Relaxed structures: amorphous Sn71W20Ge9 oxide

A learned potential made each cell by melting and quenching, and DFT then relaxed it at 0 K.

A cell of the glass, with its volume free (Ge3O68Sn22W6), relaxed in r2SCAN+rVV10:
99
Lattice="10.9154 0 0 0 10.9154 0 0 0 10.9154" pbc="T T T"
Ge 10.345 2.867 0.128
O 2.83 0.856 0.511
O 0.197 4.413 0.528
Sn 7.52 6.875 0.621
O 8.675 2.895 0.744
O 9.574 7.654 0.69
O 6.097 5.4 0.916
O 8.562 10.744 1.016
O 1.181 6.724 1.248
O 4.894 9.897 1.167
O 3.183 4.526 1.299
Sn 1.074 0.524 1.436
O 0.329 9.61 1.523
Sn 4.83 0.99 1.572
O 4.428 7.633 1.626
O 6.617 1.96 1.824
Sn 10.315 5.886 1.83
O 10.658 1.925 1.924
Sn 7.191 3.948 1.872
O 7.36 8.383 2.033
Sn 9.263 9.241 2.09
Sn 8.593 1.38 2.213
O 8.357 5.588 2.169
Sn 4.494 5.696 2.17
O 3.718 2.039 2.822
Sn 5.587 8.841 2.896
O 2.188 10.782 2.997
O 5.556 4.195 3.076
O 9.817 7.757 3.272
O 5.83 10.821 3.301
O 8.268 3.022 3.496
O 9.41 10.877 3.496
O 0.111 5.306 3.555
O 5.809 6.895 3.693
O 3.487 5.529 3.946
O 3.979 8.827 4.148
Sn 4.187 3.313 4.251
O 1.604 8.336 4.327
Sn 0.083 6.957 4.608
W 2.388 10.127 4.636
Sn 3.235 7.169 5.106
O 3.699 0.321 5.161
O 5.671 2.267 5.218
Sn 5.844 0.269 5.294
Ge 6.291 6.315 5.288
O 6.694 9.335 5.309
Sn 9.782 0.372 5.409
Sn 7.622 3.02 5.419
O 0.906 10.815 5.4
O 6.472 4.629 5.546
O 7.816 0.988 5.555
O 10.115 2.374 5.634
O 2.842 3.287 5.637
O 7.817 6.998 5.739
O 1.592 6.345 5.894
O 9.579 9.335 5.943
O 10.158 6.61 6.332
O 4.818 6.689 6.29
Ge 7.939 8.629 6.327
O 3.021 8.953 6.488
O 8.608 3.677 7.131
O 5.166 10.602 7.134
O 0.516 4.27 7.184
O 9.959 0.664 7.496
W 10.455 2.744 7.455
Sn 2.708 3.667 7.536
W 0.611 6.411 7.659
O 0.635 8.243 7.72
O 1.222 2.045 7.815
O 2.604 5.681 7.924
W 3.783 9.848 7.949
O 6.558 1.617 7.992
O 8.193 8.898 8.046
O 4.695 4.127 8.067
Sn 10.071 9.629 8.082
O 6.653 6.279 8.181
O 3.782 1.913 8.302
Sn 4.683 6.137 8.377
O 10.016 5.859 8.519
O 2.251 10.645 8.527
Sn 8.134 5.056 8.649
O 4.152 8.104 8.626
W 5.554 2.568 9.01
O 9.883 3.071 9.21
O 6.783 3.786 9.529
Sn 2.275 1.505 9.59
O 2.244 3.615 9.611
O 1.124 6.667 9.618
O 4.571 10.109 9.668
O 10.689 9.686 9.892
O 3.941 6.426 10.309
O 0.46 1.445 10.528
O 8.508 5.551 10.498
O 6.154 7.942 10.495
O 5.144 1.816 10.601
W 4.389 8.478 10.698
Sn 2.105 5.313 10.801
O 2.585 8.764 10.841
Sn 0.632 8.224 10.892

A cell of the glass, with its volume free (Ge3O68Sn22W6), relaxed in r2SCAN+rVV10:
99
Lattice="11.0546 0 0 0 11.0546 0 0 0 11.0546" pbc="T T T"
O 7.729 2.975 0.156
O 8.313 9.289 0.377
Sn 0.38 1.292 0.516
O 2.145 2.289 0.544
O 8.904 6.645 0.511
O 0.539 7.636 0.52
O 4.962 1.804 0.693
O 0.46 4.889 0.83
O 4.031 4.303 1.255
O 10.836 10.685 1.325
O 7.925 0.833 1.541
O 2.257 9.083 1.482
W 3.597 2.497 1.557
O 10.428 2.574 1.748
Sn 8.356 2.922 2.041
Sn 9.04 10.167 2.003
O 6.604 4.006 2.213
O 5.541 6.52 2.185
O 9.217 4.744 2.287
O 4.956 9.398 2.461
W 0.25 4.269 2.567
Sn 8.977 6.726 2.567
Sn 0.92 8.006 2.608
O 7.558 8.304 2.631
O 3.186 0.905 2.702
O 1.84 3.529 2.701
O 10.01 8.46 2.676
W 5.099 4.825 2.755
Ge 5.881 8.076 3.028
Sn 3.147 9.925 3.042
O 0.162 6.177 3.118
O 4.43 2.957 3.282
O 5.964 0.771 3.462
O 3.597 5.381 3.762
O 1.139 9.754 3.824
O 8.757 10.889 3.817
O 8.092 2.505 4.004
O 2.679 7.878 4.068
O 10.601 3.63 4.154
O 8.232 6.364 4.374
Sn 4.125 1.371 4.545
O 5.953 4.964 4.499
W 7.335 0.664 4.593
O 5.592 7.558 4.704
O 3.522 10.479 4.96
Sn 3.825 6.56 5.304
O 6.78 10.148 5.365
O 2.66 2.278 5.496
Sn 9.289 3.198 5.636
O 5.724 1.593 5.749
W 7.014 5.979 5.66
Sn 1.826 9.145 5.673
O 8.377 1.4 6.081
O 7.837 4.541 6.337
O 0.306 7.923 6.311
O 2.547 5.111 6.496
O 10.636 4.172 6.667
O 5.315 6.091 6.746
O 7.537 7.419 6.706
O 3.018 7.741 6.716
Ge 2.832 3.362 6.842
Sn 7.133 9.336 7.126
O 9.141 9.911 7.125
O 1.445 10.188 7.288
O 10.698 1.324 7.397
O 4.441 3.327 7.492
Sn 5.392 1.613 7.731
O 6.827 0.165 7.884
Sn 8.883 0.739 8.041
Sn 10.598 8.732 7.954
O 1.783 2.673 8.103
O 8.756 2.826 8.147
Sn 2.149 6.406 8.056
O 5.344 8.767 8.09
O 3.975 0.312 8.322
Sn 1.183 0.66 8.532
Sn 10.836 3.476 8.482
Sn 5.391 6.767 8.744
O 0.888 5.176 9.025
O 1.089 7.766 9.033
O 7.735 8.905 8.975
O 7.06 5.711 9.087
O 3.684 6.032 9.222
O 6.267 2.433 9.312
O 9.6 7.393 9.299
Ge 4.585 9.991 9.289
O 10.977 10.057 9.404
Sn 7.742 3.915 9.46
O 11.053 1.97 9.802
O 9.628 4.556 9.803
O 3.379 8.909 9.877
O 8.608 0.542 9.969
W 7.958 7.892 10.4
O 1.852 0.143 10.451
Sn 10.765 6.112 10.459
O 5.692 10.548 10.507
O 6.189 7.526 10.572
Sn 1.507 9.17 10.563
Sn 6.889 1.057 10.811

A cell of the glass, with its volume free (Ge3O68Sn22W6), relaxed in r2SCAN+rVV10:
99
Lattice="10.9932 0 0 0 10.9932 0 0 0 10.9932" pbc="T T T"
O 6.291 1.296 0.043
O 8.89 7.175 0.299
O 10.72 10.108 0.267
Sn 4.289 1.85 0.356
O 4.827 3.782 0.384
Ge 2.184 8.064 0.361
O 3.291 6.671 0.52
O 8.011 9.496 0.548
O 10.497 4.768 0.676
O 0.521 7.573 0.706
O 2.354 2.113 0.862
Sn 6.165 10.308 0.875
O 5.56 8.397 1.176
O 4.261 10.988 1.234
O 10.801 1.915 1.372
O 7.694 3.991 1.434
Sn 9.644 8.549 1.619
O 5.465 5.822 1.697
O 2.67 8.548 2.025
O 8.709 0.577 2.25
Sn 9.245 4.926 2.156
Sn 5.888 3.951 2.264
W 1.378 2.171 2.412
O 4.75 2.276 2.454
Sn 4.418 7.397 2.463
O 10.814 9.714 2.708
O 9.815 6.771 2.821
O 1.802 3.751 2.924
O 6.267 10.751 2.864
O 2.328 0.645 3.029
O 8.244 8.951 3.244
Sn 4.402 0.43 3.272
Sn 1.609 9.554 3.419
O 3.442 6.173 3.692
W 8.121 10.778 3.667
O 9.42 3.94 3.94
O 5.776 7.689 3.988
O 3.633 9.594 4.037
O 0.414 1.923 4.141
O 6.451 4.102 4.115
O 0.931 7.853 4.364
O 7.304 1.268 4.706
O 0.482 5.371 4.848
O 8.084 6.454 4.759
O 9.527 10.787 4.789
Sn 10.075 7.026 4.858
Sn 2.185 6.498 5.12
Sn 7.849 3.227 5.159
W 7.057 7.925 5.198
O 4.457 0.72 5.283
O 6.892 9.846 5.275
O 1.423 10.376 5.289
Sn 10.987 3.508 5.36
Sn 10.896 0.589 5.909
O 8.912 8.434 5.891
O 9.543 2.272 6.047
Sn 3.316 10.025 6.034
O 3.26 7.926 6.178
Sn 6.213 0.451 6.343
O 5.098 5.139 6.399
O 6.243 2.657 6.477
O 8.227 4.567 6.629
O 1.121 1.975 6.666
O 6.209 7.514 6.708
O 10.833 7.257 6.779
O 2.488 5.506 6.88
O 3.723 2.637 7.271
O 4.94 10.099 7.279
O 10.935 4.335 7.351
Sn 4.394 6.766 7.439
O 10.407 10.287 7.42
W 5.114 3.69 7.497
W 9.871 8.58 7.728
O 2.482 10.638 7.796
O 7.35 0.62 7.909
Ge 9.208 4.397 8.045
Ge 1.485 4.838 8.21
Sn 2.213 1.6 8.351
O 8.196 8.566 8.473
O 4.295 5.127 8.764
O 9.272 5.885 8.914
O 6.044 3.303 9.031
O 4.033 7.87 8.968
O 8.947 3.052 9.109
O 1.99 3.427 9.083
O 10.707 8.194 9.231
Sn 4.001 9.87 9.161
Sn 7.393 1.851 9.418
O 1.281 6.033 9.423
O 3.786 0.995 9.574
O 0.594 1.117 9.56
O 6.398 6.431 9.804
O 5.904 9.717 9.923
Sn 7.291 8.098 10.225
O 8.819 0.773 10.342
Sn 10.554 6.316 10.392
O 2.464 9.473 10.407
Sn 4.807 5.679 10.669
W 10.482 0.788 10.898

A cell of the glass, with its volume free (Ge2O69Sn22W7), relaxed in r2SCAN+rVV10:
100
Lattice="10.9012 0 0 0 10.9012 0 0 0 10.9012" pbc="T T T"
O 1.154 10.449 0.001
W 10.461 0.37 0.092
O 5.959 1.481 0.203
O 7.081 5.83 0.249
O 8.338 3.222 0.392
O 3.232 5.79 0.419
O 8.577 0.649 0.454
Sn 2.737 9.704 1.018
Sn 4.307 2.054 1.11
O 5.188 3.92 1.102
O 9.748 9.557 1.093
Ge 7.916 9.775 1.107
O 0.08 1.467 1.432
O 2.779 3.25 1.458
Sn 9.937 7.508 1.464
O 0.978 7.123 1.561
Sn 7.385 1.91 1.677
O 7.929 7.987 1.706
O 2.992 0.681 1.807
W 3.993 5.122 1.841
O 9.26 5.633 1.953
O 5.251 6.404 2.156
O 4.281 9.117 2.207
Sn 7.231 6.104 2.411
O 7.199 10.825 2.368
O 1.368 9.57 2.603
Sn 1.603 1.965 2.691
O 5.521 1.866 2.757
O 7.395 4.052 2.753
O 0.486 3.69 3.094
O 2.732 5.309 3.126
O 8.697 1.904 3.239
Sn 9.355 3.949 3.151
O 10.315 7.615 3.565
O 2.789 7.648 3.801
W 1.122 8.271 3.819
W 4.537 8.9 4.004
O 2.982 2.774 4.059
O 5.103 4.594 4.124
O 0.725 1.008 4.213
O 7.768 6.462 4.31
O 8.746 9.574 4.255
O 5.969 9.89 4.322
Sn 7.674 0.295 4.377
Sn 4.934 2.632 4.515
Sn 1.682 4.465 4.612
O 5.18 7.345 4.673
O 3.405 9.877 4.957
O 9.86 3.918 5.09
O 0.98 6.254 5.278
O 0.919 9.175 5.349
O 6.355 1.504 5.402
Sn 8.503 7.992 5.358
Sn 10.655 1.989 5.644
Sn 4.7 5.711 5.735
O 8.908 1.009 5.897
O 1.324 3.113 6.084
O 3.313 1.123 6.265
O 2.94 4.855 6.302
Sn 2.09 10.501 6.395
O 4.883 3.399 6.489
O 6.785 8.469 6.471
O 7.486 3.911 6.555
O 3.229 7.261 6.568
O 9.133 6.713 6.819
Sn 9.245 4.703 6.893
O 0.422 0.567 7.03
O 9.203 9.276 6.996
W 1.673 6.524 7.137
Sn 3.083 2.8 7.219
O 5.875 6.113 7.275
Sn 6.518 2.431 7.385
O 9.936 2.807 7.564
O 0.306 5.076 7.571
O 0.606 7.853 7.67
Sn 9.414 0.266 7.764
W 6.188 7.77 8.019
O 2.529 9.616 8.069
O 5.363 9.571 8.227
O 7.589 0.931 8.378
O 5.027 1.561 8.424
Sn 9.664 8.079 8.545
O 2.278 6.05 8.792
O 2.237 2.883 8.938
Sn 0.361 3.52 9.012
O 8.969 4.927 9.03
O 7.679 7.593 8.989
O 4.66 7.489 9.108
O 6.421 3.767 9.168
Ge 3.679 8.987 9.195
O 9.823 10.038 9.376
Sn 5.95 0.145 9.532
O 10.552 1.633 9.684
W 7.672 4.47 10.186
O 10.374 7.282 10.256
O 4.081 10.309 10.395
O 2.551 8.247 10.501
O 0.501 4.625 10.618
Sn 1.418 6.423 10.609
O 6.876 9.638 10.613

A cell of the glass, with its volume free (Ge3O68Sn22W6), relaxed in r2SCAN+rVV10:
99
Lattice="10.814 0 0 0 10.814 0 0 0 10.814" pbc="T T T"
Sn 8.288 2.923 0.018
Ge 5.389 6.042 0.079
O 3.602 6.316 0.115
O 4.131 0.373 0.341
O 1.28 5.514 0.331
Sn 0.006 9.873 0.281
O 10.153 3.279 0.565
O 9.427 6.165 0.617
Sn 6.068 0.858 0.79
Sn 2.955 4.431 0.933
O 6.709 6.738 1.016
O 1.816 10.665 0.995
O 8.083 1.285 1.147
O 4.96 4.706 1.354
Sn 1.722 7.232 1.478
O 0.076 8.339 1.53
O 7.656 4.211 1.578
O 2.296 2.534 1.749
Ge 3.405 10.114 1.68
W 8.269 6.21 1.966
O 5.086 9.387 2.037
O 9.836 10.436 2.096
O 5.291 2.315 2.193
O 2.879 8.581 2.407
O 8.497 7.89 2.515
O 2.39 5.552 2.553
O 6.697 0.203 2.738
Ge 8.483 0.539 2.822
Sn 6.133 4.064 2.949
O 3.457 0.453 3.068
O 4.71 6.692 3.088
O 9.74 5.575 3.263
W 2.094 2.009 3.547
Sn 10.128 8.769 3.477
O 7.236 5.675 3.61
O 0.853 7.39 3.605
W 4.856 8.305 3.599
O 0.825 0.904 3.735
Sn 5.225 1.193 3.897
O 8.89 1.87 3.978
O 1.238 3.522 3.97
Sn 1.047 5.509 4.087
O 8.697 10.184 4.255
O 6.469 8.188 4.423
O 6.486 2.609 4.537
O 4.807 4.557 4.508
O 3.523 2.11 4.857
O 3.739 8.509 5.049
O 0.587 9.572 4.968
Sn 8.841 5.988 5.079
O 9.117 7.938 5.127
O 5.514 10.46 5.055
O 8.349 4.12 5.383
O 2.591 5.699 5.518
W 8.251 2.381 5.643
Sn 7.51 9.42 5.686
O 10.778 5.451 5.792
W 4.24 5.093 6.097
O 2.565 0.105 6.208
O 7.472 0.782 6.486
Sn 4.279 9.866 6.546
O 9.762 2.223 6.611
O 1.66 3.203 6.588
W 1.123 9.626 6.634
O 5.59 6.037 6.798
O 8.435 6.201 7.041
Sn 3.118 1.981 7.057
O 4.323 3.627 7.109
O 5.904 8.933 7.115
O 0.404 8.084 7.216
O 7.086 3.188 7.339
Sn 1.099 4.946 7.388
O 0.015 10.74 7.425
O 8.321 9.137 7.526
O 4.791 0.873 7.596
O 2.828 8.92 7.688
O 2.83 5.845 8.016
Sn 7.156 5.153 8.19
Sn 9.506 7.654 8.301
Sn 6.74 1.428 8.363
Sn 10.601 1.711 8.444
O 2.026 1.272 8.597
O 10.785 6.143 8.724
O 0.338 3.621 8.778
Sn 6.698 8.751 8.943
O 8.687 1.645 9.132
O 7.725 7.097 9.248
Sn 3.089 7.452 9.177
O 8.506 4.456 9.511
O 5.676 5.063 9.485
O 5.051 7.819 9.677
O 9.706 9.031 9.747
O 6.567 10.575 9.725
O 6.345 2.326 10.2
O 3.025 3.231 10.19
O 0.233 0.914 10.279
Sn 10.442 4.86 10.254
O 1.869 8.309 10.463
Sn 2.262 1.465 10.614

A cell of the glass, with its volume free (Ge3O68Sn22W6), relaxed in r2SCAN+rVV10:
99
Lattice="10.947 0 0 0 10.947 0 0 0 10.947" pbc="T T T"
O 10.353 10.246 0.157
O 10.828 1.695 0.278
O 2.268 0.137 0.404
O 8.071 0.95 0.444
O 2.87 8.057 0.352
O 6.608 5.052 0.493
O 0.153 7.078 0.481
Sn 9.613 8.477 0.694
O 5.384 10.331 0.724
Sn 4.121 0.969 0.9
O 5.702 2.167 0.877
O 3.14 2.879 0.859
Sn 4.911 3.97 0.9
Sn 10.195 5.359 0.903
O 8.562 6.609 0.899
O 3.982 5.804 1.231
Ge 7.023 10.687 1.239
W 4.509 7.513 1.321
O 7.858 9.171 1.27
Sn 0.563 0.054 1.731
O 0.454 3.993 1.675
O 8.885 4.203 2.041
O 6.08 7.129 2.191
O 10.819 9.08 2.297
Sn 7.339 5.507 2.422
O 9.678 0.833 2.499
O 1.062 1.808 2.727
O 3.955 8.337 2.816
O 4.093 0.643 2.902
Sn 10.128 2.791 2.868
O 5.727 4.368 2.898
O 6.971 0.242 2.952
O 1.665 5.847 2.962
O 1.661 10.395 3.478
O 3.149 3.156 3.847
O 8.43 6.399 3.781
Sn 2.509 1.276 4.064
Sn 8.656 0.319 4.18
O 8.983 9.245 4.18
O 8.49 2.353 4.31
Sn 0.197 9.176 4.308
Sn 5.502 0.186 4.386
O 6.012 9.125 4.52
O 10.538 3.853 4.551
Sn 4.687 3.992 4.629
W 1.705 6.278 4.616
O 3.762 5.83 4.716
O 0.112 7.19 4.709
Sn 4.58 7.684 4.743
O 5.589 2.154 4.866
Sn 7.755 7.911 4.879
O 2.533 7.997 4.896
O 10.53 0.153 4.964
O 6.23 6.665 5.329
O 3.71 10.924 5.368
O 7.247 0.418 5.668
O 1.608 2.243 5.693
O 1.521 4.951 5.851
Sn 7.281 2.497 6.01
W 0.308 3.36 6.117
O 6.09 4.25 6.082
O 0.824 9.249 6.285
Sn 2.758 9.616 6.629
O 10.165 1.989 6.709
O 4.276 8.308 6.667
O 8.237 7.421 6.817
O 8.472 3.983 6.879
Sn 10.766 0.005 6.98
Sn 7.186 5.678 7.008
O 9.183 9.737 6.975
O 3.846 2.96 7.178
O 1.873 0.378 7.286
O 10.935 4.315 7.72
O 6.408 2.185 7.915
O 6.429 9.315 8.141
Ge 8.158 9.033 8.198
O 6.045 6.502 8.457
W 4.768 2.565 8.578
Ge 9.435 4.021 8.631
Sn 4.853 8.22 8.625
O 3.245 9.612 8.67
O 8.193 5.269 8.919
O 0.028 0.288 8.97
O 3.389 6.841 8.977
O 0.828 7.784 9.018
O 9.043 2.334 9.123
O 8.475 10.567 9.242
Sn 2.13 0.423 9.283
O 1.882 2.411 9.257
O 4.167 1.081 9.525
O 8.545 7.993 9.649
O 4.806 3.969 9.696
W 9.432 0.848 10.132
W 1.948 6.98 10.061
O 10.304 4.259 10.219
Sn 7.191 6.521 10.178
O 1.776 5.213 10.436
O 5.527 7.792 10.621
Sn 1.301 3.264 10.907
